Relaxed structures from a DFT study of an adlayer of SiH on Si-terminated TaSi2(10-12)

They can include metastable forms and reference structures, such as a clean host or a free molecule. Learned potentials proposed many of the starting structures, and made any amorphous part.

A slab (H22Si82Ta27), relaxed in rev-vdW-DF2 with the first 45 atoms held:
131
Lattice="14.3049 0 0 -4.6427 10.6756 0 0 0 25" pbc="T T F"
Si 10.787 1.638 6
Si 6.519 2.264 6.038
Si -0.298 5.197 6
Si 9.74 5.822 6.038
Si 2.923 8.755 6
Si -1.344 9.381 6.038
Si 13.721 0.529 6.488
Si 2.636 4.087 6.488
Si 5.857 7.646 6.488
Ta 8.317 0.564 6.88
Si 4.068 1.101 6.86
Ta 11.538 4.123 6.88
Si 7.289 4.66 6.86
Ta 0.454 7.681 6.88
Si 10.509 8.218 6.86
Ta 0.257 3.004 7.31
Ta 3.478 6.563 7.31
Ta 6.698 10.121 7.31
Ta 1.67 0.107 7.74
Ta 4.891 3.665 7.74
Ta 8.112 7.224 7.74
Si 9.069 3.049 7.759
Si -2.015 6.607 7.759
Si 1.205 10.166 7.759
Si 12.182 1.921 8.132
Si 1.098 5.48 8.132
Si 4.319 9.038 8.132
Si 6.761 2.045 8.581
Si 2.493 2.671 8.62
Si 9.981 5.604 8.581
Si 5.714 6.229 8.62
Si -1.103 9.162 8.581
Si 8.935 9.788 8.62
Si 9.695 0.936 9.069
Si -1.389 4.494 9.069
Si 1.831 8.053 9.069
Si 0.042 1.508 9.442
Si 3.263 5.067 9.442
Si 6.483 8.625 9.442
Ta 4.291 0.971 9.461
Ta 7.512 4.53 9.461
Ta 10.733 8.088 9.461
Ta 10.536 3.411 9.891
Ta -0.548 6.97 9.891
Ta 2.672 10.528 9.891
Ta 11.93 0.505 10.307
Si 5.051 3.459 10.335
Si 8.28 7.006 10.339
Ta 4.067 7.621 10.272
Si -2.834 10.566 10.29
Ta 0.851 4.058 10.388
Si 8.164 2.287 10.724
Si 11.4 5.846 10.701
Si 0.324 9.409 10.714
Si 2.786 2.489 11.121
Si 12.773 3.039 11.145
Si 5.948 6.009 11.14
Si 1.692 6.579 11.124
Si 9.146 9.547 11.123
Si 4.904 10.151 11.179
Si 5.807 1.311 11.565
Si 8.952 4.834 11.615
Si -2.108 8.384 11.569
Si 10.339 1.905 12.074
Ta 3.532 4.959 12.139
Si -0.737 5.528 12.091
Ta 0.268 1.382 12.164
Si 2.442 9.124 12.2
Ta 3.316 0.241 12.331
Ta 6.686 8.48 12.258
Ta 6.581 3.796 12.486
Ta 9.786 7.365 12.497
Si 4.187 7.524 12.78
Si 12.121 0.388 12.869
Ta 11.131 4.454 12.966
Ta 0.042 8.084 12.989
Si -3.569 9.796 13.013
Ta 7.984 0.841 13.144
Si 0.897 3.809 13.093
Si 4.271 2.508 13.224
Si 7.489 6.236 13.158
Si 2.09 6.7 13.618
Si 12.882 2.689 13.701
Si 9.009 3.172 13.741
Si -2.116 6.795 13.699
Si 0.836 10.588 13.836
Si 5.493 10.206 13.93
Si 2.099 1.662 14.088
Si 5.101 5.264 14.162
Si 8.337 8.948 14.211
Si 2.858 3.938 14.407
Si 6.173 2.159 14.524
Si -1.563 9.608 14.529
Si 9.506 5.802 14.551
Si 14.03 0.35 14.743
Si 5.765 7.489 14.682
Si -3.55 8.27 14.845
Si 7.503 4.54 14.889
Si 0.251 4.59 15.295
Si 3.021 10.036 15.387
Si 10.858 3.392 15.508
H 4.874 4.622 15.519
Si -1.96 5.26 15.453
H 1.981 1.543 15.577
Si 8.991 1.58 15.606
H 8.037 8.495 15.618
Si 3.674 7.849 15.742
Si 0.11 8.009 15.768
H 2.848 4.052 15.89
H 6.594 7.394 15.945
H -1.598 10.225 15.904
H -4.041 10.664 15.935
Si 12.535 1.76 16.024
H 6.111 2.448 15.993
H 9.655 6.307 15.956
Si 10.815 0.182 16.135
Si 1.708 6.34 16.067
Si 0.837 10.153 16.19
H 0.521 3.485 16.281
H 7.073 4.809 16.295
H 10.341 8.418 16.27
H 9.993 4.041 16.587
H -1.111 7.69 16.595
H 8.219 2.195 16.735
H 3.73 10.526 16.663
H -2.402 5.83 16.77
H 4.007 7.78 17.221
H 5.106 0.418 17.302
H 13.307 2.05 17.281
H 2.285 5.72 17.326
H 6.073 9.891 17.288

A slab (H22Si82Ta27), relaxed in rev-vdW-DF2 with the first 45 atoms held:
131
Lattice="14.3049 0 0 -4.6427 10.6756 0 0 0 25" pbc="T T F"
Si 10.787 1.638 6
Si 6.519 2.264 6.038
Si -0.298 5.197 6
Si 9.74 5.822 6.038
Si 2.923 8.755 6
Si -1.344 9.381 6.038
Si 13.721 0.529 6.488
Si 2.636 4.087 6.488
Si 5.857 7.646 6.488
Ta 8.317 0.564 6.88
Si 4.068 1.101 6.86
Ta 11.538 4.123 6.88
Si 7.289 4.66 6.86
Ta 0.454 7.681 6.88
Si 10.509 8.218 6.86
Ta 0.257 3.004 7.31
Ta 3.478 6.563 7.31
Ta 6.698 10.121 7.31
Ta 1.67 0.107 7.74
Ta 4.891 3.665 7.74
Ta 8.112 7.224 7.74
Si 9.069 3.049 7.759
Si -2.015 6.607 7.759
Si 1.205 10.166 7.759
Si 12.182 1.921 8.132
Si 1.098 5.48 8.132
Si 4.319 9.038 8.132
Si 6.761 2.045 8.581
Si 2.493 2.671 8.62
Si 9.981 5.604 8.581
Si 5.714 6.229 8.62
Si -1.103 9.162 8.581
Si 8.935 9.788 8.62
Si 9.695 0.936 9.069
Si -1.389 4.494 9.069
Si 1.831 8.053 9.069
Si 0.042 1.508 9.442
Si 3.263 5.067 9.442
Si 6.483 8.625 9.442
Ta 4.291 0.971 9.461
Ta 7.512 4.53 9.461
Ta 10.733 8.088 9.461
Ta 10.536 3.411 9.891
Ta -0.548 6.97 9.891
Ta 2.672 10.528 9.891
Ta 11.946 0.503 10.317
Si 5.061 3.461 10.315
Ta 0.855 4.076 10.345
Si 8.295 7.02 10.334
Ta 4.071 7.628 10.331
Si -2.804 10.572 10.336
Si 8.178 2.289 10.709
Si 11.384 5.854 10.704
Si 0.296 9.424 10.741
Si 2.717 2.42 11.118
Si 12.765 3.057 11.127
Si 5.954 6.037 11.132
Si 1.666 6.634 11.202
Si 9.198 9.575 11.177
Si 4.916 10.12 11.158
Si 5.747 1.263 11.575
Si 8.968 4.841 11.604
Si -2.161 8.445 11.621
Ta 0.274 1.41 11.976
Si -0.753 5.51 12.036
Si 10.363 1.879 12.06
Ta 3.481 4.966 12.104
Si 2.449 9.097 12.127
Ta 6.808 8.525 12.157
Ta 6.554 3.814 12.461
Ta 3.312 0.23 12.557
Ta 9.765 7.386 12.567
Si 12.155 0.412 12.925
Ta 7.943 0.936 12.936
Si 3.98 7.476 12.936
Si 4.296 2.677 13.033
Si 0.894 3.846 12.96
Ta 11.152 4.35 13.009
Ta 0.045 8.051 12.965
Si 7.466 6.193 13.141
Si -3.773 9.988 13.413
Si -2.135 6.756 13.612
Si 13.07 2.703 13.69
Si 8.96 3.178 13.693
Si 5.356 10.206 13.725
Si 1.94 6.546 14.018
Si 1.234 10.262 13.95
Si 1.734 1.73 14.066
Si 5.08 5.298 14.093
Si 2.792 3.906 14.374
Si 5.77 7.538 14.393
Si 8.189 8.613 14.417
Si 6.294 2.178 14.5
Si 9.537 5.67 14.507
Si -1.595 9.315 14.601
Si 4.148 1.153 14.841
Si 7.476 4.52 14.885
Si 10.745 8.046 14.932
Si 0.348 4.983 15.104
Si -1.976 5.128 15.268
Si 8.895 1.429 15.486
H 1.342 1.516 15.505
Si 10.834 2.91 15.468
H 4.827 4.776 15.49
H 7.936 7.618 15.55
Si 9.132 10.461 15.484
H 2.871 4.055 15.85
Si 0.302 7.861 15.76
Si 12.936 1.927 15.878
H 6.31 2.68 15.921
H 5.712 7.722 15.877
H 9.708 5.947 15.971
H -1.501 9.921 15.987
Si 5.221 10.071 16.065
H 3.655 1.572 16.185
H 7.035 4.941 16.248
H 0.789 4.229 16.334
Si 2.463 6.936 16.26
H 10.433 7.983 16.385
Si 1.28 9.916 16.35
H 10.315 3.705 16.646
H -0.885 7.445 16.604
H 8.188 2.055 16.658
H 11.908 5.465 16.666
H 9.701 10.016 16.808
H -0.615 2.497 17.048
Si 3.352 9 16.965
H 6.41 9.951 16.986
H 2.701 5.748 17.154
H 5.397 0.285 17.301
H 3.483 9.092 18.465

A slab (H22Si82Ta27), relaxed in rev-vdW-DF2 with the first 45 atoms held:
131
Lattice="14.3049 0 0 -4.6427 10.6756 0 0 0 25" pbc="T T F"
Si 10.787 1.638 6
Si 6.519 2.264 6.038
Si -0.298 5.197 6
Si 9.74 5.822 6.038
Si 2.923 8.755 6
Si -1.344 9.381 6.038
Si 13.721 0.529 6.488
Si 2.636 4.087 6.488
Si 5.857 7.646 6.488
Ta 8.317 0.564 6.88
Si 4.068 1.101 6.86
Ta 11.538 4.123 6.88
Si 7.289 4.66 6.86
Ta 0.454 7.681 6.88
Si 10.509 8.218 6.86
Ta 0.257 3.004 7.31
Ta 3.478 6.563 7.31
Ta 6.698 10.121 7.31
Ta 1.67 0.107 7.74
Ta 4.891 3.665 7.74
Ta 8.112 7.224 7.74
Si 9.069 3.049 7.759
Si -2.015 6.607 7.759
Si 1.205 10.166 7.759
Si 12.182 1.921 8.132
Si 1.098 5.48 8.132
Si 4.319 9.038 8.132
Si 6.761 2.045 8.581
Si 2.493 2.671 8.62
Si 9.981 5.604 8.581
Si 5.714 6.229 8.62
Si -1.103 9.162 8.581
Si 8.935 9.788 8.62
Si 9.695 0.936 9.069
Si -1.389 4.494 9.069
Si 1.831 8.053 9.069
Si 0.042 1.508 9.442
Si 3.263 5.067 9.442
Si 6.483 8.625 9.442
Ta 4.291 0.971 9.461
Ta 7.512 4.53 9.461
Ta 10.733 8.088 9.461
Ta 10.536 3.411 9.891
Ta -0.548 6.97 9.891
Ta 2.672 10.528 9.891
Ta 11.924 0.509 10.306
Si 5.058 3.469 10.315
Si 8.284 7.016 10.339
Ta 4.074 7.628 10.301
Si -2.837 10.564 10.295
Ta 0.876 4.076 10.352
Si 8.155 2.281 10.738
Si 11.425 5.86 10.694
Si 0.325 9.418 10.703
Si 2.808 2.472 11.093
Si 9.12 9.55 11.148
Si 12.774 3.051 11.152
Si 5.951 6.014 11.165
Si 1.676 6.6 11.203
Si 4.897 10.15 11.187
Si 5.738 1.335 11.614
Si 8.928 4.859 11.588
Si -2.13 8.378 11.577
Ta 3.549 4.947 11.995
Si 10.332 1.898 12.086
Ta 0.263 1.433 12.248
Si -0.677 5.459 12.172
Si 2.419 9.161 12.21
Ta 3.306 0.237 12.311
Ta 6.693 8.499 12.266
Ta 6.549 3.796 12.477
Ta 9.792 7.36 12.529
Ta 11.13 4.415 12.845
Si 4.109 7.507 12.841
Si 12.139 0.435 12.875
Si 1.196 3.856 12.931
Ta 0.013 8.079 12.954
Si -3.574 9.816 13.003
Ta 7.94 0.866 13.162
Si 4.146 2.667 13.239
Si 7.497 6.27 13.177
Si 8.945 3.238 13.663
Si 2.027 6.729 13.739
Si -2.136 6.646 13.775
Si 0.81 10.572 13.801
Si -1.04 3.321 13.876
Si 5.489 10.263 13.92
Si 2.149 1.752 14.08
Si 4.903 5.189 14.161
Si 8.318 8.964 14.257
Si 6.069 2.159 14.513
Si 9.62 5.679 14.521
Si -1.567 9.588 14.531
Si 14.009 0.456 14.712
Si 7.416 4.62 14.839
Si 5.64 7.419 14.75
Si -3.573 8.259 14.84
Si 1.724 4.822 15.019
Si 11.091 3.204 15.209
H 4.719 4.528 15.505
Si 9.059 1.764 15.597
H 2.086 1.933 15.564
Si 3.012 10.183 15.591
H 2.859 4.137 15.686
Si 0.275 7.807 15.671
H 7.996 8.513 15.658
H 0.777 0.147 15.751
H 6.667 7.242 15.848
Si -0.341 4.395 15.949
H -1.642 10.236 15.892
H 6.092 2.414 15.993
H 9.795 6.034 15.971
Si 12.495 1.503 16.124
Si -1.534 6.412 16.093
Si 0.703 10.034 16.117
Si 10.661 0.13 16.188
H 7.055 4.827 16.272
Si 3.962 8.14 16.278
H 10.273 8.416 16.255
H 11.025 4.064 16.451
H 8.333 2.495 16.688
H 7.796 0.328 16.87
Si 2.037 7.069 17.063
H 4.904 0.24 17.252
H -0.162 3.781 17.308
H -2.429 6.445 17.303
H 2.255 5.629 17.445
H 5.888 9.939 17.4
H 13.083 1.817 17.467
H 4.73 8.317 17.559
H 1.742 7.779 18.363
